Relaxed structures from a DFT study of the etch step *MoF4 + *F → MoF5(g) (the Mo is an adatom, and takes F from the terrace) on Mo(110) with 3.6 F per nm² on its terrace

They can include metastable forms and reference structures, such as a clean host or a free molecule. Learned potentials proposed many of the starting structures, and made any amorphous part.

A slab (F8Mo65), relaxed in r2SCAN+rVV10 with the first 32 atoms held:
73
Lattice="10.8912 0 0 -3.6304 10.2683 0 0 0 22.5" pbc="T T F"
Mo 0.908 1.284 6
Mo 3.63 1.284 6
Mo 6.353 1.284 6
Mo 9.076 1.284 6
Mo 0 3.851 6
Mo 2.723 3.851 6
Mo 5.446 3.851 6
Mo 8.168 3.851 6
Mo -0.908 6.418 6
Mo 1.815 6.418 6
Mo 4.538 6.418 6
Mo 7.261 6.418 6
Mo -1.815 8.985 6
Mo 0.908 8.985 6
Mo 3.63 8.985 6
Mo 6.353 8.985 6
Mo 0 0 8.223
Mo 2.723 0 8.223
Mo 5.446 0 8.223
Mo 8.168 0 8.223
Mo -0.908 2.567 8.223
Mo 1.815 2.567 8.223
Mo 4.538 2.567 8.223
Mo 7.261 2.567 8.223
Mo -1.815 5.134 8.223
Mo 0.908 5.134 8.223
Mo 3.63 5.134 8.223
Mo 6.353 5.134 8.223
Mo -2.723 7.701 8.223
Mo 0 7.701 8.223
Mo 2.723 7.701 8.223
Mo 5.446 7.701 8.223
Mo -0.022 3.807 10.434
Mo 1.815 6.419 10.426
Mo 7.253 6.422 10.444
Mo -1.797 8.969 10.449
Mo 3.668 9.013 10.421
Mo 0.927 1.265 10.47
Mo 3.622 1.286 10.468
Mo 6.328 1.314 10.462
Mo 9.094 1.269 10.477
Mo 2.706 3.861 10.453
Mo 5.413 3.874 10.476
Mo 8.136 3.859 10.451
Mo -0.892 6.4 10.455
Mo 4.529 6.432 10.469
Mo 0.925 8.977 10.477
Mo 6.375 8.974 10.47
Mo 8.077 0.078 12.575
Mo 1.814 2.537 12.597
Mo 7.347 2.525 12.613
Mo 4.397 2.65 12.645
Mo 9.875 2.627 12.572
Mo 0.86 5.062 12.634
Mo 9.048 5.129 12.553
Mo 6.284 5.196 12.61
Mo -2.649 7.673 12.566
Mo 5.545 7.669 12.606
Mo 2.778 7.776 12.629
Mo -0.897 10.236 12.611
Mo 1.903 10.258 12.575
Mo 3.543 5.167 12.685
Mo 0.004 7.665 12.698
Mo -3.492 10.197 12.671
F 6.032 3.406 14.038
F 5.7 9.455 14.033
F 4.26 0.775 14.069
F 0.246 1.772 14.051
Mo 1.818 6.436 14.596
F 0.677 4.8 14.788
F 3.007 8.034 14.787
F 3.43 5.266 14.865
F 0.215 7.609 14.874

A slab (F8Mo65), relaxed in r2SCAN+rVV10 with the first 32 atoms held:
73
Lattice="10.8912 0 0 -3.6304 10.2683 0 0 0 22.5" pbc="T T F"
Mo 0.908 1.284 6
Mo 3.63 1.284 6
Mo 6.353 1.284 6
Mo 9.076 1.284 6
Mo 0 3.851 6
Mo 2.723 3.851 6
Mo 5.446 3.851 6
Mo 8.168 3.851 6
Mo -0.908 6.418 6
Mo 1.815 6.418 6
Mo 4.538 6.418 6
Mo 7.261 6.418 6
Mo -1.815 8.985 6
Mo 0.908 8.985 6
Mo 3.63 8.985 6
Mo 6.353 8.985 6
Mo 0 0 8.223
Mo 2.723 0 8.223
Mo 5.446 0 8.223
Mo 8.168 0 8.223
Mo -0.908 2.567 8.223
Mo 1.815 2.567 8.223
Mo 4.538 2.567 8.223
Mo 7.261 2.567 8.223
Mo -1.815 5.134 8.223
Mo 0.908 5.134 8.223
Mo 3.63 5.134 8.223
Mo 6.353 5.134 8.223
Mo -2.723 7.701 8.223
Mo 0 7.701 8.223
Mo 2.723 7.701 8.223
Mo 5.446 7.701 8.223
Mo -0.027 3.84 10.439
Mo 5.428 3.866 10.45
Mo 1.811 6.41 10.435
Mo 4.539 6.424 10.442
Mo 7.273 6.416 10.446
Mo 0.91 8.982 10.437
Mo 3.656 9.031 10.414
Mo 0.929 1.258 10.465
Mo 3.64 1.284 10.471
Mo 6.335 1.295 10.476
Mo 9.063 1.306 10.476
Mo 2.714 3.857 10.475
Mo 8.149 3.86 10.47
Mo -0.9 6.408 10.468
Mo -1.784 8.963 10.48
Mo 6.38 8.977 10.453
Mo 2.724 7.707 12.544
Mo 10.796 0.045 12.616
Mo -0.819 2.485 12.587
Mo 1.727 2.588 12.581
Mo 4.52 2.605 12.618
Mo 0.868 5.068 12.612
Mo 6.288 5.154 12.567
Mo 8.981 5.174 12.61
Mo -2.656 7.636 12.61
Mo 5.434 7.706 12.563
Mo -0.764 10.187 12.643
Mo 4.636 10.182 12.591
Mo 1.828 10.258 12.603
Mo 7.12 2.638 12.668
Mo 3.646 5.159 12.728
Mo 0.077 7.68 12.707
F 7.018 0.818 14.048
F 8.817 3.376 14.038
F -2.412 9.434 14.035
F 3.001 1.772 14.063
F 0.773 4.99 14.717
Mo 1.96 6.615 14.685
F 3.434 5.264 14.891
F 0.215 7.606 14.874
F 2.87 7.959 15.628

A slab (F8Mo65), relaxed in r2SCAN+rVV10 with the first 32 atoms held:
73
Lattice="10.8912 0 0 -3.6304 10.2683 0 0 0 22.5" pbc="T T F"
Mo 0.908 1.284 6
Mo 3.63 1.284 6
Mo 6.353 1.284 6
Mo 9.076 1.284 6
Mo 0 3.851 6
Mo 2.723 3.851 6
Mo 5.446 3.851 6
Mo 8.168 3.851 6
Mo -0.908 6.418 6
Mo 1.815 6.418 6
Mo 4.538 6.418 6
Mo 7.261 6.418 6
Mo -1.815 8.985 6
Mo 0.908 8.985 6
Mo 3.63 8.985 6
Mo 6.353 8.985 6
Mo 0 0 8.223
Mo 2.723 0 8.223
Mo 5.446 0 8.223
Mo 8.168 0 8.223
Mo -0.908 2.567 8.223
Mo 1.815 2.567 8.223
Mo 4.538 2.567 8.223
Mo 7.261 2.567 8.223
Mo -1.815 5.134 8.223
Mo 0.908 5.134 8.223
Mo 3.63 5.134 8.223
Mo 6.353 5.134 8.223
Mo -2.723 7.701 8.223
Mo 0 7.701 8.223
Mo 2.723 7.701 8.223
Mo 5.446 7.701 8.223
Mo 6.335 1.297 10.437
Mo -0.037 3.822 10.422
Mo 1.819 6.414 10.425
Mo 7.267 6.415 10.45
Mo 3.667 9.02 10.436
Mo 0.934 1.264 10.452
Mo 3.638 1.284 10.467
Mo 9.07 1.294 10.467
Mo 2.708 3.851 10.479
Mo 5.432 3.856 10.462
Mo 8.151 3.857 10.465
Mo -0.892 6.409 10.461
Mo 4.526 6.42 10.454
Mo -1.79 8.97 10.479
Mo 0.929 8.973 10.451
Mo 6.382 8.982 10.485
Mo 8.136 0.032 12.547
Mo -0.827 2.489 12.579
Mo 4.592 2.541 12.615
Mo 1.741 2.57 12.568
Mo 7.19 2.572 12.617
Mo 0.875 5.051 12.632
Mo 6.259 5.21 12.588
Mo 8.978 5.163 12.596
Mo -2.582 7.615 12.616
Mo 5.523 7.661 12.593
Mo 2.772 7.772 12.636
Mo -0.819 10.186 12.631
Mo 1.848 10.258 12.564
Mo 10.829 0.067 12.653
Mo 3.628 5.157 12.684
Mo 0.106 7.671 12.697
F 8.817 3.417 14.031
F 3.014 1.762 14.055
F 5.691 9.307 14.05
F -2.415 9.378 14.062
Mo 1.806 6.406 14.601
F 0.621 4.806 14.791
F 3.041 7.969 14.787
F 3.411 5.226 14.856
F 0.207 7.58 14.888

A slab (F8Mo65, net moment 0.7 μB), relaxed in r2SCAN+rVV10 with the first 32 atoms held:
73
Lattice="10.8912 0 0 -3.6304 10.2683 0 0 0 22.5" pbc="T T F"
Mo 0.908 1.284 6
Mo 3.63 1.284 6
Mo 6.353 1.284 6
Mo 9.076 1.284 6
Mo 0 3.851 6
Mo 2.723 3.851 6
Mo 5.446 3.851 6
Mo 8.168 3.851 6
Mo -0.908 6.418 6
Mo 1.815 6.418 6
Mo 4.538 6.418 6
Mo 7.261 6.418 6
Mo -1.815 8.985 6
Mo 0.908 8.985 6
Mo 3.63 8.985 6
Mo 6.353 8.985 6
Mo 0 0 8.223
Mo 2.723 0 8.223
Mo 5.446 0 8.223
Mo 8.168 0 8.223
Mo -0.908 2.567 8.223
Mo 1.815 2.567 8.223
Mo 4.538 2.567 8.223
Mo 7.261 2.567 8.223
Mo -1.815 5.134 8.223
Mo 0.908 5.134 8.223
Mo 3.63 5.134 8.223
Mo 6.353 5.134 8.223
Mo -2.723 7.701 8.223
Mo 0 7.701 8.223
Mo 2.723 7.701 8.223
Mo 5.446 7.701 8.223
Mo -0.021 3.808 10.436
Mo 1.815 6.42 10.425
Mo 7.253 6.421 10.444
Mo -1.798 8.969 10.446
Mo 3.668 9.011 10.424
Mo 0.928 1.265 10.47
Mo 3.621 1.286 10.468
Mo 6.327 1.312 10.462
Mo 9.093 1.269 10.477
Mo 2.704 3.862 10.451
Mo 5.413 3.873 10.477
Mo 8.136 3.859 10.45
Mo -0.891 6.399 10.455
Mo 4.529 6.433 10.467
Mo 0.925 8.977 10.476
Mo 6.375 8.974 10.469
Mo 8.078 0.08 12.573
Mo 1.813 2.542 12.596
Mo 7.347 2.524 12.613
Mo 4.397 2.649 12.643
Mo 9.874 2.625 12.57
Mo 0.863 5.067 12.642
Mo 9.052 5.13 12.553
Mo 6.287 5.196 12.609
Mo -2.65 7.677 12.561
Mo 5.542 7.668 12.607
Mo 2.775 7.772 12.633
Mo -0.899 10.234 12.609
Mo 1.9 10.253 12.575
Mo 3.549 5.163 12.682
Mo -0.002 7.674 12.701
Mo -3.497 10.196 12.671
F 0.242 1.767 14.049
F 6.031 3.403 14.037
F 5.702 9.46 14.032
F 4.261 0.79 14.063
Mo 1.828 6.423 14.61
F 0.662 4.778 14.772
F 3.461 5.24 14.846
F 3.018 8.049 14.766
F 0.209 7.622 14.852

A slab (F3Mo64), relaxed in r2SCAN+rVV10 with the first 32 atoms held:
67
Lattice="10.8912 0 0 -3.6304 10.2683 0 0 0 22.5" pbc="T T F"
Mo 0.908 1.284 6
Mo 3.63 1.284 6
Mo 6.353 1.284 6
Mo 9.076 1.284 6
Mo 0 3.851 6
Mo 2.723 3.851 6
Mo 5.446 3.851 6
Mo 8.168 3.851 6
Mo -0.908 6.418 6
Mo 1.815 6.418 6
Mo 4.538 6.418 6
Mo 7.261 6.418 6
Mo -1.815 8.985 6
Mo 0.908 8.985 6
Mo 3.63 8.985 6
Mo 6.353 8.985 6
Mo 0 0 8.223
Mo 2.723 0 8.223
Mo 5.446 0 8.223
Mo 8.168 0 8.223
Mo -0.908 2.567 8.223
Mo 1.815 2.567 8.223
Mo 4.538 2.567 8.223
Mo 7.261 2.567 8.223
Mo -1.815 5.134 8.223
Mo 0.908 5.134 8.223
Mo 3.63 5.134 8.223
Mo 6.353 5.134 8.223
Mo -2.723 7.701 8.223
Mo 0 7.701 8.223
Mo 2.723 7.701 8.223
Mo 5.446 7.701 8.223
Mo 6.345 1.303 10.448
Mo 8.148 3.853 10.447
Mo -0.913 6.41 10.443
Mo 7.253 6.423 10.449
Mo -1.805 8.977 10.445
Mo 0.913 8.992 10.444
Mo 0.918 1.278 10.473
Mo 3.623 1.29 10.45
Mo 9.095 1.27 10.467
Mo 0.003 3.837 10.463
Mo 2.726 3.847 10.454
Mo 5.44 3.855 10.464
Mo 1.817 6.416 10.451
Mo 4.543 6.417 10.454
Mo 3.643 8.987 10.463
Mo 6.362 8.977 10.473
Mo 8.067 0.063 12.605
Mo 1.883 2.534 12.631
Mo 7.348 2.505 12.619
Mo 4.458 2.593 12.613
Mo 9.891 2.642 12.604
Mo -1.776 5.116 12.572
Mo 0.913 5.144 12.574
Mo 3.56 5.184 12.586
Mo 6.303 5.201 12.613
Mo 5.501 7.648 12.631
Mo -2.664 7.681 12.577
Mo -0.004 7.705 12.589
Mo 2.714 7.694 12.574
Mo -3.518 10.189 12.648
Mo -0.868 10.221 12.578
Mo 1.847 10.237 12.573
F 0.258 1.73 14.048
F 6.062 3.418 14.04
F 5.715 9.449 14.048

A slab (F8Mo65, net moment 1.1 μB), relaxed in r2SCAN+rVV10 with the first 32 atoms held:
73
Lattice="10.8912 0 0 -3.6304 10.2683 0 0 0 22.5" pbc="T T F"
Mo 0.908 1.284 6
Mo 3.63 1.284 6
Mo 6.353 1.284 6
Mo 9.076 1.284 6
Mo 0 3.851 6
Mo 2.723 3.851 6
Mo 5.446 3.851 6
Mo 8.168 3.851 6
Mo -0.908 6.418 6
Mo 1.815 6.418 6
Mo 4.538 6.418 6
Mo 7.261 6.418 6
Mo -1.815 8.985 6
Mo 0.908 8.985 6
Mo 3.63 8.985 6
Mo 6.353 8.985 6
Mo 0 0 8.223
Mo 2.723 0 8.223
Mo 5.446 0 8.223
Mo 8.168 0 8.223
Mo -0.908 2.567 8.223
Mo 1.815 2.567 8.223
Mo 4.538 2.567 8.223
Mo 7.261 2.567 8.223
Mo -1.815 5.134 8.223
Mo 0.908 5.134 8.223
Mo 3.63 5.134 8.223
Mo 6.353 5.134 8.223
Mo -2.723 7.701 8.223
Mo 0 7.701 8.223
Mo 2.723 7.701 8.223
Mo 5.446 7.701 8.223
Mo 6.344 1.283 10.437
Mo -0.91 6.426 10.437
Mo 4.535 6.42 10.421
Mo 0.923 1.273 10.481
Mo 3.648 1.268 10.469
Mo 9.056 1.311 10.45
Mo 2.709 3.811 10.452
Mo -0.033 3.861 10.45
Mo 5.428 3.853 10.462
Mo 8.142 3.869 10.471
Mo 1.834 6.398 10.452
Mo 7.252 6.434 10.462
Mo -1.795 8.973 10.469
Mo 0.932 8.967 10.453
Mo 3.656 8.973 10.452
Mo 6.386 9.011 10.452
Mo 8.168 0.023 12.559
Mo 10.808 0.082 12.569
Mo -0.841 2.52 12.618
Mo 4.61 2.482 12.609
Mo 1.711 2.618 12.569
Mo 7.183 2.599 12.605
Mo 0.886 5.127 12.559
Mo 3.587 5.069 12.644
Mo 9.02 5.197 12.605
Mo -2.618 7.662 12.609
Mo 0.071 7.685 12.552
Mo 5.493 7.764 12.644
Mo 1.854 10.207 12.552
Mo 6.242 5.213 12.686
Mo 2.776 7.664 12.742
Mo -0.813 10.2 12.672
F 2.975 1.747 14.031
F 8.739 3.447 14.026
F -2.472 9.449 14.032
F 3.396 4.724 14.73
Mo 4.57 6.395 14.722
F 5.756 8.058 14.729
F 6.259 5.204 14.783
F 2.894 7.582 14.834
F 4.601 6.375 16.615

A slab (F8Mo65, net moment 1.1 μB), relaxed in r2SCAN+rVV10 with the first 32 atoms held:
73
Lattice="10.8912 0 0 -3.6304 10.2683 0 0 0 22.5" pbc="T T F"
Mo 0.908 1.284 6
Mo 3.63 1.284 6
Mo 6.353 1.284 6
Mo 9.076 1.284 6
Mo 0 3.851 6
Mo 2.723 3.851 6
Mo 5.446 3.851 6
Mo 8.168 3.851 6
Mo -0.908 6.418 6
Mo 1.815 6.418 6
Mo 4.538 6.418 6
Mo 7.261 6.418 6
Mo -1.815 8.985 6
Mo 0.908 8.985 6
Mo 3.63 8.985 6
Mo 6.353 8.985 6
Mo 0 0 8.223
Mo 2.723 0 8.223
Mo 5.446 0 8.223
Mo 8.168 0 8.223
Mo -0.908 2.567 8.223
Mo 1.815 2.567 8.223
Mo 4.538 2.567 8.223
Mo 7.261 2.567 8.223
Mo -1.815 5.134 8.223
Mo 0.908 5.134 8.223
Mo 3.63 5.134 8.223
Mo 6.353 5.134 8.223
Mo -2.723 7.701 8.223
Mo 0 7.701 8.223
Mo 2.723 7.701 8.223
Mo 5.446 7.701 8.223
Mo 2.726 3.849 10.421
Mo 8.171 3.842 10.437
Mo 0.916 8.985 10.437
Mo 0.875 1.257 10.452
Mo 3.605 1.295 10.452
Mo 6.328 1.301 10.453
Mo 9.055 1.296 10.469
Mo 0.008 3.835 10.461
Mo 5.426 3.871 10.452
Mo -0.88 6.399 10.471
Mo 1.833 6.415 10.461
Mo 7.294 6.408 10.45
Mo 4.552 6.458 10.452
Mo -1.795 8.957 10.45
Mo 3.613 9 10.469
Mo 6.338 8.996 10.481
Mo 5.406 0.063 12.553
Mo 1.768 2.505 12.644
Mo 7.189 2.584 12.552
Mo 9.879 2.605 12.61
Mo -1.759 5.07 12.605
Mo 6.374 5.141 12.559
Mo 3.672 5.2 12.644
Mo 0.079 7.669 12.606
Mo 5.551 7.651 12.569
Mo 8.102 7.748 12.617
Mo 2.65 7.787 12.609
Mo -3.548 10.187 12.568
Mo -0.907 10.246 12.558
Mo 8.074 0.067 12.672
Mo 4.486 2.604 12.742
Mo 1.017 5.056 12.685
F 9.734 0.821 14.032
F -1.479 6.821 14.025
F 4.287 8.522 14.031
F 1.515 2.204 14.729
Mo 2.691 3.874 14.722
F 3.86 5.549 14.729
F 4.368 2.687 14.834
F 1.003 5.066 14.783
F 2.662 3.896 16.614

A slab (F8Mo65, net moment 1.1 μB), relaxed in r2SCAN+rVV10 with the first 32 atoms held:
73
Lattice="10.8912 0 0 -3.6304 10.2683 0 0 0 22.5" pbc="T T F"
Mo 0.908 1.284 6
Mo 3.63 1.284 6
Mo 6.353 1.284 6
Mo 9.076 1.284 6
Mo 0 3.851 6
Mo 2.723 3.851 6
Mo 5.446 3.851 6
Mo 8.168 3.851 6
Mo -0.908 6.418 6
Mo 1.815 6.418 6
Mo 4.538 6.418 6
Mo 7.261 6.418 6
Mo -1.815 8.985 6
Mo 0.908 8.985 6
Mo 3.63 8.985 6
Mo 6.353 8.985 6
Mo 0 0 8.223
Mo 2.723 0 8.223
Mo 5.446 0 8.223
Mo 8.168 0 8.223
Mo -0.908 2.567 8.223
Mo 1.815 2.567 8.223
Mo 4.538 2.567 8.223
Mo 7.261 2.567 8.223
Mo -1.815 5.134 8.223
Mo 0.908 5.134 8.223
Mo 3.63 5.134 8.223
Mo 6.353 5.134 8.223
Mo -2.723 7.701 8.223
Mo 0 7.701 8.223
Mo 2.723 7.701 8.223
Mo 5.446 7.701 8.223
Mo 6.359 1.282 10.442
Mo 2.702 3.818 10.434
Mo -0.021 3.862 10.448
Mo 1.836 6.397 10.449
Mo 4.541 6.415 10.417
Mo 6.362 9.025 10.436
Mo 0.893 1.286 10.464
Mo 3.645 1.258 10.466
Mo 9.063 1.297 10.466
Mo 5.423 3.857 10.452
Mo 8.153 3.865 10.463
Mo -0.904 6.407 10.469
Mo 7.254 6.432 10.475
Mo -1.782 8.972 10.464
Mo 0.941 8.962 10.483
Mo 3.643 8.98 10.463
Mo 1.831 2.533 12.533
Mo 2.661 0.059 12.605
Mo 8.091 0.083 12.598
Mo 4.564 2.533 12.561
Mo 7.192 2.621 12.57
Mo 9.926 2.633 12.624
Mo -1.766 5.085 12.62
Mo 0.918 5.107 12.569
Mo 0.097 7.628 12.631
Mo 5.495 7.761 12.63
Mo 8.138 7.767 12.571
Mo -3.524 10.223 12.583
Mo 1.888 10.226 12.615
Mo 3.582 5.068 12.652
Mo 6.313 5.148 12.693
Mo 2.809 7.607 12.698
F 9.704 0.816 14.021
F 0.312 9.399 14.035
F -1.59 6.816 14.055
F 3.441 4.728 14.745
Mo 4.566 6.43 14.714
F 5.702 8.126 14.709
F 6.272 5.281 14.792
F 2.863 7.606 14.794
F 4.556 6.466 16.608
